Relaxed structures: P42/nmc Zn3P2(001) on I-42d MgGeP2(001)

1 cell of Zn3P2(001) on 2 of MgGeP2(001), with [100] along [110]; the film is strained by +1.6% and +1.6% in the plane and −1.6% along its normal. The learned potential PET-MAD placed the film on the substrate, for up to three pairs of terminations. DFT then relaxed up to 6 Å on each side of the interface, with the rest of the substrate held and the rest of the film rigid, and the same atoms of each slab alone.

The interface (14 Ge, 14 Mg, 60 P and 48 Zn atoms), relaxed in r2SCAN+rVV10:
136
Lattice="5.7457 5.7457 0 -5.7457 5.7457 0 0 0 56" pbc="T T F"
P -3.961 5.027 7.219
P 1.785 5.027 7.219
Mg 2.581 3.058 8.51
Mg 2.581 8.804 8.51
Ge -5.311 5.415 8.862
Ge 0.434 5.415 8.862
P -1.265 4.212 9.898
P -1.265 9.957 9.898
P 1.267 1.48 10.002
P 1.267 7.225 10.002
Mg -2.804 5.753 11.246
Mg 2.942 5.753 11.246
Ge -0.015 2.866 11.36
Ge -0.015 8.612 11.36
P 1.465 4.161 12.611
P 1.465 9.907 12.611
P -1.438 1.596 12.66
P -1.438 7.342 12.66
Mg 0 0 13.961
Ge -2.873 2.873 13.961
Ge 2.873 2.873 13.961
Mg 0 5.746 13.961
P -1.61 4.309 15.284
P 4.136 4.309 15.284
P -4.136 7.182 15.284
P 1.61 7.182 15.284
Mg 0 2.873 16.608
Ge -2.873 5.746 16.608
Ge 2.873 5.746 16.608
Mg 0 8.619 16.608
P -4.309 4.483 17.931
P 1.436 4.483 17.931
P -1.436 7.009 17.931
P 4.309 7.009 17.931
Ge 0 0 19.255
Mg -2.873 2.873 19.255
Mg 2.873 2.873 19.255
Ge 0 5.746 19.255
P 1.291 1.453 20.511
P -1.243 4.288 20.589
P 1.249 7.182 20.609
P -1.287 10.063 20.6
Mg -2.933 5.725 21.826
Ge 0.045 2.828 21.883
Ge -0.033 8.614 21.938
Mg 2.861 5.759 21.959
P -1.393 1.617 23.225
P -1.556 7.338 23.213
P 1.402 9.926 23.218
P 1.36 4.179 23.316
Ge -2.352 3.489 24.267
Ge 2.709 2.775 24.584
Mg -0.427 5.535 24.58
Mg -5.717 5.743 24.654
P 4.039 4.15 26.016
P -3.706 6.736 26.08
P 2.766 8.104 26.19
P 0.836 7.041 26.351
Zn 3.361 6.069 26.93
Zn -0.288 8.739 27.438
Zn 0.405 0.574 27.742
Zn -2.99 8.346 27.723
Zn 0.386 5.864 28.318
Zn -2.867 3.009 28.399
P 1.435 3.982 29.143
P 4.248 6.927 29.14
P 1.095 10.076 29.068
P -1.483 7.075 29.179
Zn -0.283 2.939 30.31
Zn -2.815 5.481 30.335
Zn 2.596 5.649 30.435
Zn 0.027 8.343 30.524
Zn 5.581 5.591 30.825
Zn -2.952 8.442 30.826
P -1.554 4.157 31.873
P -4.402 6.986 31.919
P 1.358 7.007 31.999
P -1.538 9.87 32.012
Zn -0.106 5.559 33.081
Zn 2.821 8.456 33.077
Zn 0.127 2.521 33.441
Zn -3.158 5.74 33.442
Zn 2.992 5.389 33.554
Zn -0.282 8.617 33.554
P 1.301 4.164 34.727
P -1.55 6.957 34.727
P 4.259 7.055 34.722
P 1.409 9.847 34.726
Zn -2.785 8.643 35.899
Zn -0.257 11.11 35.895
Zn 0.085 5.771 36.012
Zn 2.619 8.23 36.006
Zn -0.102 2.717 36.372
Zn -2.945 5.542 36.375
P -4.393 7.006 37.453
P -1.519 9.88 37.463
P -1.519 4.134 37.552
P 1.353 7.007 37.561
Zn 2.798 5.54 38.64
Zn -0.101 8.463 38.639
Zn -5.659 5.774 39.005
Zn -3.126 8.234 39.007
Zn -2.783 2.897 39.116
Zn -0.255 5.366 39.118
P 1.408 4.102 40.291
P 4.196 6.955 40.291
P -1.487 7.057 40.29
P 1.303 9.909 40.288
Zn -0.28 2.869 41.463
Zn -2.752 5.392 41.46
Zn 2.587 5.741 41.575
Zn 0.126 8.268 41.572
Zn -2.925 8.451 41.938
Zn -0.105 11.299 41.937
P -1.513 4.134 43.029
P -4.388 7.003 43.018
P 1.358 7.007 43.127
P -1.516 9.877 43.116
Zn -0.101 5.562 44.19
Zn 2.809 8.461 44.186
Zn 0.096 2.541 44.564
Zn -3.123 5.723 44.565
Zn 2.985 5.378 44.668
Zn -0.286 8.625 44.671
P 4.194 7.042 45.839
P 1.377 9.824 45.844
P 1.33 4.18 45.85
P -1.485 6.966 45.854
Zn -5.514 5.874 46.852
Zn -3.281 8.13 46.868
Zn -2.684 2.969 47.068
Zn -0.36 5.277 47.076
Zn -0.127 2.685 47.734
Zn -2.938 5.548 47.729
P -4.398 6.994 48.682
P -1.526 4.124 48.83

The strained slab of P42/nmc Zn3P2(001) alone (32 P and 48 Zn atoms), relaxed in r2SCAN+rVV10:
80
Lattice="5.7457 5.7457 0 -5.7457 5.7457 0 0 0 35.84" pbc="T T F"
P -1.466 9.815 6.577
Zn 2.391 5.204 6.751
P 1.324 7.13 6.794
Zn -0.812 7.739 7.269
Zn -0.448 10.956 8.363
Zn 3.058 3.169 8.496
Zn 2.441 8.086 8.633
Zn 0.428 5.948 8.717
P 4.263 6.951 9.55
P 1.336 9.955 9.519
P -1.521 7.062 9.588
P 1.335 4.08 9.695
Zn -2.736 5.345 10.679
Zn -0.319 2.807 10.79
Zn 0.16 8.331 10.837
Zn 2.666 5.744 10.873
Zn -0.012 11.302 11.23
Zn -2.917 8.485 11.333
P -1.519 4.161 12.322
P -4.363 7.022 12.345
P 1.371 7.021 12.422
P -1.462 9.915 12.409
Zn -0.093 5.572 13.504
Zn 2.834 8.469 13.5
Zn 0.14 2.535 13.864
Zn -3.145 5.753 13.866
Zn 3.005 5.402 13.977
Zn -0.269 8.63 13.978
P 4.272 7.068 15.146
P 1.421 9.86 15.15
P 1.313 4.177 15.15
P -1.537 6.97 15.151
Zn -2.773 8.657 16.323
Zn -0.244 11.124 16.319
Zn 0.098 5.785 16.436
Zn 2.632 8.244 16.429
Zn -0.089 2.731 16.796
Zn -2.932 5.556 16.798
P -4.38 7.02 17.877
P -1.506 9.894 17.886
P -1.506 4.147 17.975
P 1.366 7.02 17.984
Zn 2.811 5.554 19.064
Zn -0.088 8.476 19.063
Zn -5.646 5.788 19.428
Zn -3.113 8.248 19.43
Zn -2.77 2.91 19.54
Zn -0.242 5.38 19.542
P 1.421 4.116 20.715
P 4.209 6.969 20.714
P -1.474 7.07 20.713
P 1.316 9.923 20.711
Zn -0.267 2.882 21.886
Zn -2.739 5.405 21.884
Zn 2.6 5.754 21.998
Zn 0.139 8.282 21.995
Zn -2.913 8.464 22.362
Zn -0.092 11.312 22.36
P -4.375 7.017 23.442
P -1.501 4.147 23.452
P -1.503 9.89 23.539
P 1.371 7.021 23.551
Zn -0.089 5.576 24.613
Zn 2.822 8.474 24.609
Zn 0.108 2.555 24.988
Zn -3.111 5.736 24.989
Zn 2.998 5.391 25.091
Zn -0.273 8.639 25.095
P 1.343 4.193 26.274
P -1.472 6.979 26.277
P 4.206 7.055 26.263
P 1.39 9.837 26.268
Zn -5.501 5.887 27.275
Zn -3.268 8.144 27.291
Zn -2.671 2.983 27.492
Zn -0.347 5.29 27.5
Zn -0.115 2.698 28.158
Zn -2.925 5.561 28.152
P -4.385 7.007 29.105
P -1.514 4.138 29.253

The interface (14 Ge, 14 Mg, 60 P and 48 Zn atoms), relaxed in r2SCAN+rVV10:
136
Lattice="5.7457 5.7457 0 -5.7457 5.7457 0 0 0 56" pbc="T T F"
P -3.961 5.027 6.886
P 1.785 5.027 6.886
Mg 2.581 3.058 8.177
Mg 2.581 8.804 8.177
Ge -5.311 5.415 8.529
Ge 0.434 5.415 8.529
P -1.265 4.212 9.565
P -1.265 9.957 9.565
P 1.267 1.48 9.669
P 1.267 7.225 9.669
Mg -2.804 5.753 10.914
Mg 2.942 5.753 10.914
Ge -0.015 2.866 11.027
Ge -0.015 8.612 11.027
P -1.438 1.596 12.327
P 1.465 4.161 12.278
P -1.438 7.342 12.327
P 1.465 9.907 12.278
Mg 0 0 13.628
Ge -2.873 2.873 13.628
Ge 2.873 2.873 13.628
Mg 0 5.746 13.628
P -1.61 4.309 14.951
P 4.136 4.309 14.951
P -4.136 7.182 14.951
P 1.61 7.182 14.951
Mg 0 2.873 16.275
Ge -2.873 5.746 16.275
Ge 2.873 5.746 16.275
Mg 0 8.619 16.275
P -4.309 4.483 17.598
P 1.436 4.483 17.598
P -1.436 7.009 17.598
P 4.309 7.009 17.598
Ge 0 0 18.922
Mg -2.873 2.873 18.922
Mg 2.873 2.873 18.922
Ge 0 5.746 18.922
P 1.27 1.466 20.245
P 1.259 7.185 20.229
P -1.297 10.078 20.233
P -1.256 4.285 20.268
Mg -2.858 5.776 21.516
Ge -0.032 8.619 21.513
Ge 0.022 2.864 21.641
Mg 2.835 5.75 21.611
P 1.531 9.801 22.744
P -1.542 7.471 22.848
P -1.296 1.432 22.992
P 1.285 4.297 23.043
Ge -2.695 2.894 24.113
Ge 2.916 3.147 24.247
Mg -5.47 5.546 24.336
Mg -0.092 6.077 24.378
P -3.865 7.202 25.523
P 1.664 7.472 25.632
Zn -2.686 4.672 25.692
P -1.784 6.68 26.35
Zn -1.52 9.188 26.319
P 0.883 9.475 26.276
Zn -3.711 7.65 27.822
Zn 2.178 7.721 27.896
Zn -1.157 5.165 28.05
Zn -0.049 10.158 28.331
P 3.521 3.534 28.836
P 0.65 6.281 29.006
P -2.16 3.379 29.06
P -5.026 6.371 29.216
Zn 2.488 5.238 30.089
Zn -0.56 7.982 30.124
Zn -3.663 4.69 30.332
Zn -0.901 1.893 30.361
Zn -3.49 7.689 30.702
Zn -0.348 5.005 30.84
P -2.061 6.228 31.786
P 0.688 9.138 31.785
P 0.824 3.338 31.872
P 3.597 6.287 31.881
Zn 2.134 7.735 32.959
Zn -0.684 10.584 32.963
Zn -3.379 5.02 33.325
Zn -0.918 7.547 33.323
Zn -0.508 2.151 33.437
Zn 1.963 4.669 33.436
P -2.199 3.381 34.609
P -4.986 6.236 34.609
P 0.696 6.335 34.604
P -2.091 9.189 34.609
Zn 1.995 2.178 35.782
Zn -0.534 4.644 35.778
Zn 4.87 5.051 35.895
Zn 2.336 7.51 35.888
Zn -3.592 4.822 36.257
Zn -0.689 7.743 36.255
P 0.729 3.414 37.345
P -2.143 6.286 37.335
P 3.602 6.286 37.443
P 0.728 9.159 37.434
Zn -0.69 1.997 38.521
Zn 2.157 4.82 38.522
Zn -0.877 5.054 38.887
Zn -3.411 7.514 38.889
Zn 1.992 7.923 38.998
Zn -0.536 10.392 39.001
P -2.094 3.443 40.17
P 0.759 6.235 40.173
P -5.049 6.337 40.172
P -2.199 9.128 40.174
Zn -3.785 4.672 41.342
Zn -0.511 7.894 41.345
Zn -0.916 1.802 41.454
Zn 2.368 5.021 41.457
Zn -0.686 4.833 41.819
Zn -3.611 7.731 41.82
P -2.149 6.283 42.901
P 0.723 9.159 42.911
P 0.726 3.411 42.998
P 3.597 6.287 43.01
Zn 2.143 7.747 44.033
Zn -0.686 10.581 44.035
Zn -0.556 2.119 44.532
Zn 2.01 4.705 44.53
Zn -3.372 5.049 44.513
Zn -0.92 7.524 44.508
P -2.218 3.389 45.741
P -5.031 6.204 45.742
P 0.737 6.364 45.739
P -2.073 9.184 45.737
Zn 1.904 2.238 46.584
Zn -0.443 4.585 46.591
Zn 4.764 5.122 46.886
Zn 2.432 7.445 46.883
P 0.738 3.41 48.294
P 3.599 6.289 48.567
Zn -0.651 1.991 49.145
Zn 2.156 4.793 49.16

The strained slab of P42/nmc Zn3P2(001) alone (32 P and 48 Zn atoms), relaxed in r2SCAN+rVV10:
80
Lattice="5.7457 5.7457 0 -5.7457 5.7457 0 0 0 38.4" pbc="T T F"
P -2.104 6.37 7.643
Zn -4.009 5.265 7.835
P 0.677 9.075 7.827
Zn -1.452 8.451 8.31
Zn -1.069 5.213 9.408
Zn -3.346 7.305 9.541
Zn 1.808 8.095 9.645
Zn -0.242 10.26 9.743
P -2.106 3.463 10.575
P 0.721 6.223 10.55
P -2.189 9.157 10.621
P -5.076 6.379 10.724
Zn -3.708 4.705 11.845
Zn 2.393 5.14 11.777
Zn -0.511 7.846 11.808
Zn -0.983 1.873 11.876
Zn -0.621 4.868 12.262
Zn -3.595 7.726 12.373
P -2.113 6.268 13.369
P 0.717 9.163 13.363
P 0.732 3.422 13.459
P 3.592 6.294 13.46
Zn 2.129 7.743 14.539
Zn -0.69 10.592 14.543
Zn -3.384 5.027 14.904
Zn -0.923 7.554 14.903
Zn -0.514 2.158 15.016
Zn 1.957 4.676 15.015
P -2.204 3.388 16.188
P -4.992 6.244 16.189
P 0.691 6.342 16.184
P -2.097 9.197 16.189
Zn 1.99 2.185 17.361
Zn -0.539 4.652 17.357
Zn 4.864 5.059 17.474
Zn 2.331 7.517 17.468
Zn -3.597 4.83 17.837
Zn -0.694 7.75 17.834
P 0.723 3.422 18.925
P -2.149 6.294 18.915
P 3.596 6.294 19.023
P 0.723 9.166 19.014
Zn -0.695 2.004 20.101
Zn 2.151 4.827 20.102
Zn -0.882 5.061 20.467
Zn -3.416 7.521 20.469
Zn 1.987 7.93 20.578
Zn -0.541 10.399 20.58
P -2.099 3.451 21.75
P 0.754 6.242 21.753
P -5.055 6.344 21.752
P -2.204 9.135 21.753
Zn -3.79 4.679 22.922
Zn -0.516 7.902 22.925
Zn -0.922 1.81 23.034
Zn 2.362 5.028 23.037
Zn -0.691 4.84 23.399
Zn -3.616 7.738 23.4
P -2.154 6.29 24.48
P 0.717 9.167 24.491
P 0.72 3.418 24.578
P 3.592 6.294 24.589
Zn 2.137 7.754 25.612
Zn -0.691 10.589 25.614
Zn -0.562 2.127 26.112
Zn 2.004 4.712 26.11
Zn -3.377 5.056 26.092
Zn -0.926 7.531 26.087
P -2.223 3.397 27.321
P -5.037 6.212 27.322
P 0.732 6.372 27.318
P -2.078 9.191 27.317
Zn 1.899 2.245 28.164
Zn -0.448 4.592 28.171
Zn 4.759 5.13 28.466
Zn 2.427 7.453 28.462
P 0.733 3.418 29.874
P 3.594 6.297 30.146
Zn -0.656 1.998 30.724
Zn 2.151 4.801 30.739
